Relaxed structures: amorphous Sb46Se33Te21

A learned potential made each cell by melting and quenching, and DFT then relaxed it at 0 K.

A cell of the glass, with its volume free (Sb46Se33Te21), relaxed in r2SCAN+rVV10:
100
Lattice="14.7404 0 0 0 14.7404 0 0 0 14.7404" pbc="T T T"
Sb 8.283 2.854 0.003
Sb 5.224 0.23 0.165
Se 7.968 0.265 0.163
Te 11.102 2.728 0.301
Sb 10.13 12.764 0.315
Te 4.78 3.019 0.582
Sb 5.201 6.684 0.735
Se 14.693 11.464 0.706
Sb 9.844 6.855 0.834
Sb 0.514 7.363 0.75
Sb 2.489 12.007 0.919
Se 11.683 10.782 1.056
Sb 7.939 9.018 1.165
Sb 4.732 9.311 1.573
Se 14.237 2.293 1.819
Te 2.209 5.425 2.001
Te 11.303 14.395 2.433
Se 2.244 9.489 2.622
Sb 13.532 6.469 2.932
Te 5.17 0.012 3.229
Te 7.613 6.01 3.25
Te 11.251 8.143 3.204
Sb 8.089 14.363 3.277
Te 8.395 2.476 3.362
Te 8.789 10.681 3.412
Sb 11.588 11.768 3.502
Sb 0.456 3.83 3.692
Se 2.543 2.21 3.856
Sb 5.502 2.82 3.903
Se 1.621 13.196 3.894
Sb 6.144 8.496 4.263
Te 11.554 4.396 4.761
Se 3.867 7.32 4.897
Sb 2.318 10.878 4.905
Se 4.908 11.273 4.857
Se 14.59 7.603 5.009
Sb 13.995 13.593 4.994
Sb 9.674 6.545 5.209
Sb 10.121 2.187 6.082
Sb 4.752 5.227 6.108
Te 8.132 14.133 6.171
Se 5.43 1.497 6.279
Te 14.202 1.568 6.266
Sb 10.82 13.214 6.421
Sb 2.527 1.663 6.479
Se 7.262 8.32 6.742
Sb 13.749 5.899 6.865
Sb 2.172 4.501 7.095
Te 9.853 10.623 7.119
Se 14.009 12.343 7.205
Te 8.56 4.26 7.263
Sb 12.627 9.54 7.342
Sb 5.771 11.218 7.427
Sb 2.302 13.129 7.844
Se 11.572 7.12 7.866
Sb 3.395 9.517 7.91
Sb 6.3 6.382 8.285
Se 0.407 7.659 8.427
Se 4.84 13.454 8.355
Sb 6.859 2.274 8.451
Se 11.025 1.941 8.716
Sb 14.144 1.409 9.176
Sb 11.173 14.141 9.185
Se 5.291 3.898 9.518
Se 2.085 11.109 9.522
Te 2.163 0.761 9.562
Se 14.159 3.985 9.63
Se 8.693 13.662 9.57
Te 4.347 7.75 9.896
Se 12.665 10.199 9.887
Sb 1.811 5.026 9.985
Te 8.869 7.926 10.073
Sb 9.359 10.921 10.089
Sb 13.514 7.794 10.484
Se 6.724 11.037 10.561
Sb 8.844 4.798 11.048
Se 11.346 4.767 11.625
Se 2.488 3.147 11.719
Te 5.377 0.192 11.783
Se 14.632 12.97 11.857
Sb 2.945 13.265 11.957
Se 8.341 2.352 12.077
Sb 7.043 8.528 12.138
Te 0.855 8.87 12.238
Sb 11.271 2.225 12.284
Sb 7.356 12.994 12.335
Sb 4.796 4.159 12.627
Se 14.051 1.94 12.662
Se 11.365 13.617 12.963
Sb 13.722 10.83 13.075
Se 3.611 6.367 13.346
Te 7.667 5.918 13.428
Sb 3.831 10.76 13.377
Se 11.041 8.103 13.541
Sb 9.237 9.978 13.47
Sb 13.809 14.379 13.953
Se 13.954 5.536 14.1
Se 6.066 11.821 14.328
Te 2.189 14.703 14.34
Sb 0.829 3.549 14.62

A cell of the glass, with its volume free (Sb46Se33Te21), relaxed in r2SCAN+rVV10:
100
Lattice="14.7845 0 0 0 14.7845 0 0 0 14.7845" pbc="T T T"
Sb 6.466 5.08 0.227
Te 0.171 7.5 0.213
Sb 10.596 6.235 0.296
Se 9.685 1.099 0.425
Sb 6.739 14.526 0.593
Se 8.013 8.527 0.682
Se 13.315 0.928 0.839
Se 4.298 7.707 0.977
Se 4.4 13.419 1.096
Se 11.941 4.244 1.241
Sb 5.788 9.736 1.265
Te 5.763 2.706 1.614
Sb 0.971 3.2 1.81
Sb 1.921 9.112 1.769
Sb 12.24 8.216 1.908
Se 2.62 5.205 2.268
Te 14.217 10.858 2.444
Se 11.095 12.791 2.413
Sb 11.266 0.574 2.496
Te 8.282 5.617 2.486
Sb 1.018 13.396 2.692
Sb 8.242 2.833 3.138
Se 7.575 14.389 3.079
Te 2.699 1.31 3.167
Sb 8.859 10.937 3.381
Te 13.611 6.358 3.67
Sb 1.567 7.069 3.933
Se 6.589 9.488 3.966
Se 2.565 11.948 4.214
Te 10.482 8.818 4.306
Sb 4.671 4.368 4.371
Te 13.694 14.242 4.484
Sb 14.011 2.291 4.584
Sb 6.11 12.751 4.625
Te 10.609 4.411 4.954
Sb 7.628 7.415 5.342
Se 6.931 3.156 5.41
Te 4.8 6.873 5.741
Se 8.461 12.187 5.694
Sb 1.653 1.391 5.828
Te 5.02 0.027 6.234
Sb 10.184 0.592 6.175
Se 12.871 10.71 6.523
Sb 12.094 2.648 6.683
Te 3.28 3.54 6.71
Se 1.411 8.811 6.656
Sb 2.878 12.927 6.658
Sb 12.611 6.803 6.791
Se 4.616 10.961 6.784
Sb 8.765 4.674 7.092
Te 0.027 5.052 7.058
Sb 13.909 12.872 7.705
Sb 8.297 1.913 7.967
Sb 2.179 6.757 8.012
Te 7.609 8.477 8.036
Sb 13.99 9.038 8.167
Sb 9.762 10.397 8.182
Sb 11.164 13.669 8.41
Se 14.732 0.887 8.683
Te 11.169 5.346 8.933
Sb 5.148 11.13 9.367
Sb 12.312 1.307 9.662
Se 6.997 13.979 9.681
Se 3.401 9.232 9.763
Sb 4.758 0.52 9.914
Se 11.585 9.375 9.906
Se 3.333 13.074 9.904
Te 2.138 2.91 10.117
Se 5.939 3.639 10.115
Se 14.46 11.842 10.114
Se 8.496 11.169 10.331
Se 9.469 2.092 10.411
Sb 14.475 4.273 10.564
Te 0.761 6.936 10.605
Sb 3.832 5.086 10.832
Sb 10.276 7.339 10.776
Sb 0.453 14.168 11.079
Sb 7.955 4.863 11.267
Sb 10.408 12.762 11.318
Sb 8.362 0.034 11.718
Se 12.844 0.099 11.971
Se 6.444 6.879 12.121
Sb 3.615 8.568 12.29
Te 12.236 6.538 12.618
Te 4.816 1.008 12.724
Sb 7.997 8.885 12.849
Sb 14.51 9.411 12.94
Te 5.643 10.508 12.873
Se 14.441 3.927 13.236
Se 2.093 10.461 13.234
Sb 3.58 13.304 13.39
Se 8.104 3.632 13.524
Te 3.486 4.837 13.635
Sb 1.851 2.522 13.756
Se 1.098 13.878 13.892
Sb 11.835 2.468 14.107
Se 11.194 10.266 14.463
Se 7.885 12.217 14.516
Sb 10.402 12.819 14.499
Sb 13.489 11.578 14.576

A cell of the glass, with its volume free (Sb46Se33Te21), relaxed in r2SCAN+rVV10:
100
Lattice="14.7723 0 0 0 14.7723 0 0 0 14.7723" pbc="T T T"
Sb 9.841 7.157 0.056
Te 5.011 9.583 0.052
Se 10.514 13.459 0.077
Sb 6.843 5.956 0.262
Se 14.488 3.18 0.609
Se 2.283 6.63 0.928
Sb 2.869 11.155 1.129
Sb 2.575 3.097 1.229
Se 11.228 2.365 1.524
Te 9.505 9.627 1.549
Sb 8.466 14.325 1.487
Sb 2.814 0.265 1.705
Sb 14.618 0.341 1.729
Sb 0.261 8.225 1.794
Sb 12.207 11.449 1.968
Se 0.037 12.398 2.139
Te 5.155 4.43 2.223
Sb 12.303 4.687 2.194
Sb 8.903 3.066 2.413
Sb 6.504 8.34 2.767
Se 9.814 5.505 2.853
Se 2.221 9.562 3.202
Se 11.269 13.593 3.341
Sb 3.911 6.79 3.444
Te 5.802 11.047 3.537
Sb 8.561 12.199 3.488
Se 6.066 0.52 3.62
Se 12.934 9.624 3.669
Sb 1.127 4.718 3.931
Se 14.411 6.846 3.981
Sb 10.464 8.338 4.276
Sb 0.73 11.523 4.676
Se 14.43 0.993 4.873
Sb 5.889 2.837 4.937
Se 7.707 7.746 5.053
Se 10.397 1.739 5.182
Sb 13.601 3.434 5.155
Te 3.226 2.09 5.32
Se 2.417 13.157 5.277
Sb 7.74 14.292 5.378
Sb 12.053 14.547 5.707
Te 4.959 5.795 6.01
Te 10.345 10.489 6.163
Se 11.733 6.757 6.32
Sb 6.723 10.272 6.285
Sb 2.373 4.616 6.526
Se 4.218 9.6 6.477
Se 8.621 4.611 6.71
Te 5.618 12.985 6.769
Te 1.349 7.824 7.165
Sb 12.654 9.309 7.361
Te 13.676 12.222 7.543
Se 6.405 1.629 7.614
Sb 10.469 3.015 7.562
Se 9.754 13.72 7.8
Sb 9.601 6.824 7.873
Te 14.306 3.527 7.965
Sb 14.031 0.676 8.115
Sb 3.987 7.757 8.31
Sb 2.057 0.013 8.682
Sb 1.48 11.954 8.732
Sb 6.052 4.055 8.804
Sb 8.681 1.211 9.074
Se 7.573 10.387 9.171
Sb 0.065 6.659 9.403
Sb 7.107 12.935 9.392
Se 6.764 7.003 9.53
Se 11.097 9.287 9.463
Te 3.382 3.283 9.641
Te 10.853 5.299 9.944
Sb 11.215 12.815 9.937
Te 12.232 0.695 10.45
Te 3.714 9.644 10.543
Sb 2.572 5.801 10.655
Se 7.323 3.127 10.888
Se 0.095 8.738 10.983
Te 4.798 12.784 11.136
Sb 6.394 8.964 11.195
Se 0.561 12.233 11.194
Sb 0.989 14.76 11.439
Se 14.348 3.219 11.546
Se 9.139 13.345 11.519
Sb 8.515 5.518 11.571
Sb 12.278 8.488 11.702
Se 9.408 8.251 12.527
Te 12.298 11.136 12.844
Sb 5.44 0.131 12.939
Sb 1.045 4.841 12.941
Se 5.46 6.407 12.938
Te 3.288 3.152 13.325
Se 9.924 4.044 13.36
Sb 9.517 11.485 13.447
Sb 12.962 2.073 13.495
Sb 2.999 8.135 13.508
Te 2.873 14.005 13.802
Se 14.024 14.45 14.005
Se 1.252 10.121 14.175
Sb 7.744 3.249 14.502
Te 12.69 6.467 14.682
Te 6.549 12.985 14.715

A cell of the glass, with its volume free (Sb46Se33Te21), relaxed in r2SCAN+rVV10:
100
Lattice="14.8245 0 0 0 14.8245 0 0 0 14.8245" pbc="T T T"
Se 4.216 7.802 0.207
Sb 11.203 5.579 0.404
Se 0.273 0.791 0.485
Sb 6.601 1.199 0.753
Se 6.428 10.382 1.236
Se 13.274 12.001 1.208
Sb 2.334 6.473 1.378
Te 8.13 6.728 1.403
Se 4.001 14.636 1.417
Sb 14.559 3.485 1.461
Sb 0.667 10.714 1.611
Se 8.325 13.428 1.581
Sb 4.954 3.452 1.738
Se 10.159 9.867 1.805
Sb 4.126 12.149 2.348
Te 11.919 2.71 2.409
Sb 12.201 7.555 2.356
Sb 5.562 8.216 2.576
Sb 14.42 0.055 2.857
Se 14.316 5.998 3.118
Sb 8.181 11.13 3.128
Te 7.302 1.821 3.424
Sb 9.704 14.535 3.513
Sb 4.091 1.345 3.602
Te 1.442 12.714 3.603
Se 3.461 9.549 3.733
Te 3.637 5.601 3.798
Sb 9.13 4.575 3.852
Te 1.149 2.141 4.062
Se 10.679 6.859 4.366
Se 10.96 12.181 4.424
Se 5.583 12.71 4.424
Se 7.209 9.042 4.865
Sb 12.615 3.003 5.168
Se 7.107 5.39 5.246
Sb 2.224 7.454 5.41
Te 13.924 9.39 5.35
Sb 13.153 5.858 5.476
Se 8.216 14.245 5.638
Sb 5.161 10.405 5.733
Se 10.196 3.514 6.002
Se 4.292 2.857 6.417
Sb 14.364 12.001 6.41
Sb 2.805 14.258 6.507
Sb 6.89 3.112 6.659
Sb 10.072 12.842 6.786
Se 11.875 14.746 6.765
Se 0.847 5.518 6.85
Sb 4.583 7.471 7.155
Sb 11.693 9.449 7.203
Sb 0.368 0.617 7.495
Te 2.137 11.707 7.56
Se 6.946 11.386 8.012
Se 13.144 3.288 8.248
Sb 0.282 7.647 8.347
Se 8.533 6.228 8.424
Se 12.944 11.296 8.535
Sb 4.139 0.86 8.646
Sb 11.021 1.634 8.585
Se 12.51 7.364 8.58
Te 7.814 0.6 8.826
Sb 4.141 5.118 8.782
Sb 1.862 2.635 9.04
Se 3.432 8.834 9.099
Sb 6.907 4.413 9.296
Sb 6.921 9.25 9.505
Te 9.663 9.595 10.208
Sb 0.263 14.207 10.181
Sb 6.476 12.851 10.366
Se 12.346 0.324 10.464
Sb 12.66 4.53 10.457
Te 3.142 13.623 10.567
Te 0.722 6.216 10.805
Sb 9.675 6.772 10.753
Sb 3.521 6.999 10.949
Se 0.725 10.377 11.035
Te 9.168 13.486 11.209
Se 0.929 1.672 11.369
Te 10.188 3.4 11.387
Sb 7.441 1.381 11.558
Se 4.909 2.628 11.573
Sb 13.597 8.841 11.859
Te 6 10.499 11.898
Te 12.263 11.449 12.126
Sb 12.716 2.274 12.23
Te 7.187 6.865 12.174
Sb 3.668 0.65 12.685
Se 6.077 14.235 12.863
Sb 2.333 9.654 13.034
Se 11.059 7.693 13.609
Sb 9.894 12.093 13.63
Sb 13.826 13.297 13.851
Se 13.515 4.906 14.193
Te 0.145 8.314 14.292
Sb 6.775 5.014 14.377
Te 8.697 3.007 14.538
Sb 8.87 8.94 14.513
Se 2.041 11.873 14.534
Te 11.288 14.433 14.46
Te 2.734 4.018 14.803

A cell of the glass, with its volume free (Sb46Se33Te21), relaxed in r2SCAN+rVV10:
100
Lattice="14.8689 0 0 0 14.8689 0 0 0 14.8689" pbc="T T T"
Sb 4.059 2.442 0.018
Se 2.342 9.567 0.01
Te 14.753 3.767 0.457
Sb 12.124 4.899 0.721
Te 4.886 12.468 0.699
Se 8.887 7.156 0.87
Sb 0.11 0.673 1.107
Sb 9.639 0.882 1.318
Sb 4.414 9.844 1.634
Te 0.602 12.601 1.564
Sb 8.181 9.76 1.908
Se 6.735 3.685 1.975
Se 0.335 7.34 2.031
Se 11.725 11.788 2.293
Te 3.113 1.809 2.577
Te 10.786 3.166 2.594
Sb 7.102 1.181 2.746
Se 4.197 6.125 2.665
Sb 1.001 4.978 2.877
Te 11.493 7.45 3.072
Sb 3.125 13.246 3.119
Sb 9.029 5.946 3.215
Te 13.144 0.391 3.579
Se 8.108 12.134 3.553
Sb 10.173 10.357 3.842
Se 3.191 10.711 3.843
Sb 5.011 4.014 4.042
Sb 13.357 12.45 4.212
Se 13.695 4.464 4.332
Te 7.447 8.301 4.264
Sb 0.241 8.439 4.376
Sb 4.268 7.505 4.925
Te 5.576 13.98 5.051
Te 7.887 2.513 5.168
Sb 0.568 1.223 5.316
Sb 12.935 6.74 5.392
Sb 6.327 11.258 5.39
Se 10.78 0.109 5.639
Te 1.426 13.383 5.64
Te 1.682 6.459 5.776
Se 5.64 5.686 6.119
Te 9.943 5.533 6.436
Sb 11.362 12.565 6.462
Te 3.448 2.197 6.626
Sb 11.744 3.225 6.702
Sb 8.556 0.477 7.023
Sb 3.772 14.097 7.295
Se 8.026 11.662 7.422
Se 14.104 1.162 7.498
Se 11.271 9.407 7.501
Se 4.131 11.306 7.552
Sb 3.455 8.104 8.147
Sb 8.752 9.22 8.101
Se 14.526 9.307 8.092
Se 13.469 4.621 8.171
Sb 13.504 12.843 8.519
Sb 8.33 4.548 8.554
Sb 5.32 2.566 8.781
Sb 10.018 2.223 8.858
Sb 1.285 2.269 9.092
Se 5.968 0.031 9.194
Se 2.952 5.747 9.161
Sb 1.728 10.01 9.469
Sb 12.586 10.315 9.646
Sb 5.752 11.348 9.649
Se 1.871 14.583 9.668
Te 10.235 6.19 9.964
Te 5.615 8.458 9.958
Se 12.275 14.521 10.172
Sb 12.402 4.107 10.515
Sb 13.524 6.767 10.632
Sb 10.016 12.363 10.676
Se 3.733 2.802 10.79
Te 8.744 9.825 10.883
Sb 1.418 5.905 11.243
Sb 3.989 14.851 11.264
Se 14.692 2.572 11.371
Se 3.923 12.027 11.478
Se 1.402 8.48 11.608
Sb 14.291 14.865 11.886
Se 9.063 1.108 12.042
Sb 7.82 13.698 12.132
Se 7.374 5.566 12.366
Te 14.314 11.363 12.517
Sb 4.072 8.879 12.662
Sb 9.823 6.254 12.791
Se 3.851 6.4 13.279
Se 10.876 3.891 13.45
Te 13.621 6.949 13.485
Sb 11.042 12.329 13.456
Te 2.206 0.562 13.715
Se 6.434 9.012 14.037
Se 10.804 9.785 13.962
Sb 2.235 12.175 14.091
Te 12.73 0.557 14.169
Sb 8.142 2.362 14.157
Se 5.984 0.723 14.456
Sb 13.335 9.598 14.508
Se 8.628 12.857 14.462
Sb 6.265 6.479 14.579

A cell of the glass, with its volume free (Sb46Se33Te21), relaxed in r2SCAN+rVV10:
100
Lattice="14.796 0 0 0 14.796 0 0 0 14.796" pbc="T T T"
Se 10.293 8.411 0.236
Te 11.343 4.614 0.411
Sb 4.936 11.417 0.44
Sb 9.367 2.532 0.485
Sb 7.062 8.302 0.548
Te 2.151 11.816 0.632
Sb 13.341 12.707 0.914
Sb 14.064 3.807 0.993
Sb 9.869 10.853 0.965
Sb 6.362 0.938 1.34
Se 8.076 5.982 1.253
Se 11.969 0.092 1.507
Te 1.67 1.615 1.482
Te 4.362 7.715 1.474
Se 13.756 9.342 1.652
Se 8.047 13.839 1.674
Sb 5.552 5.246 2.771
Sb 1.571 9.977 2.776
Se 4.509 14.706 2.849
Te 7.923 9.746 2.868
Sb 12.094 10.996 2.86
Sb 6.051 12.459 2.99
Sb 0.787 14.082 3.145
Sb 12.411 6.953 3.274
Se 7.011 2.644 3.557
Sb 14.127 2.935 3.683
Sb 12.955 0.295 3.946
Te 0.309 6.52 3.957
Te 3.185 4.341 4.165
Se 3.594 11.524 4.211
Se 0.002 11.377 4.32
Te 11.779 4.36 4.568
Se 6.368 6.7 4.815
Sb 9.023 0.153 4.988
Sb 5.067 1.843 5.132
Te 10.192 12.414 5.531
Te 11.996 8.46 5.637
Sb 5.029 9.808 5.563
Se 2.957 8.315 5.668
Sb 1.889 14.703 5.803
Sb 8.612 4.204 5.893
Sb 9.249 7.999 6.213
Sb 4.272 6.055 6.353
Te 6.643 14.346 6.377
Sb 14.104 5.59 6.517
Sb 1.336 11.928 6.585
Sb 10.393 2.042 6.765
Se 14.596 1.006 6.89
Sb 1.159 3.339 6.887
Te 6.212 3.523 7.329
Se 13.55 12.023 7.307
Se 9.452 5.893 7.735
Se 1.555 6.28 7.921
Sb 8.697 11.806 7.881
Te 4.687 11.366 7.979
Sb 12.165 14.122 8.21
Se 9.499 9.343 8.416
Se 5.458 7.799 8.594
Te 3.666 0.827 9.179
Sb 6.884 1.032 9.232
Te 12.789 4.122 9.243
Se 13.89 8.215 9.325
Sb 3.019 9.499 9.307
Te 9.661 1.815 9.43
Sb 0.798 4.352 9.586
Se 10.365 12.782 9.645
Sb 12.514 10.442 9.711
Se 1.509 11.922 9.658
Sb 6.443 5.795 9.914
Sb 11.706 6.792 10.286
Se 6.861 13.236 10.273
Sb 0.662 1.04 10.676
Se 3.996 4.994 10.75
Sb 6.684 9.937 10.808
Sb 3.564 13.272 10.848
Te 12.92 14.541 10.941
Se 10.863 9.302 11.502
Sb 0.674 7.218 11.575
Se 6.749 2.223 11.73
Sb 14.398 11.723 11.661
Sb 4.186 2.58 11.831
Se 9.809 5.039 11.752
Te 4.064 9.857 11.919
Te 7.487 7.465 11.968
Se 0.567 2.871 12.54
Sb 11.733 3.505 12.454
Se 13.125 6.361 12.483
Se 1.837 14.365 12.488
Sb 7.741 13.482 12.677
Se 0.714 9.541 12.779
Se 7.875 10.93 13.011
Se 10.239 1.378 13.178
Sb 3.993 6.44 13.602
Sb 12.44 9.132 13.626
Se 11.962 11.849 13.618
Sb 7.653 4.507 13.824
Te 5.112 13.891 13.855
Se 1.493 6.152 13.973
Sb 14.285 1.32 14.448
Te 4.753 3.832 14.666
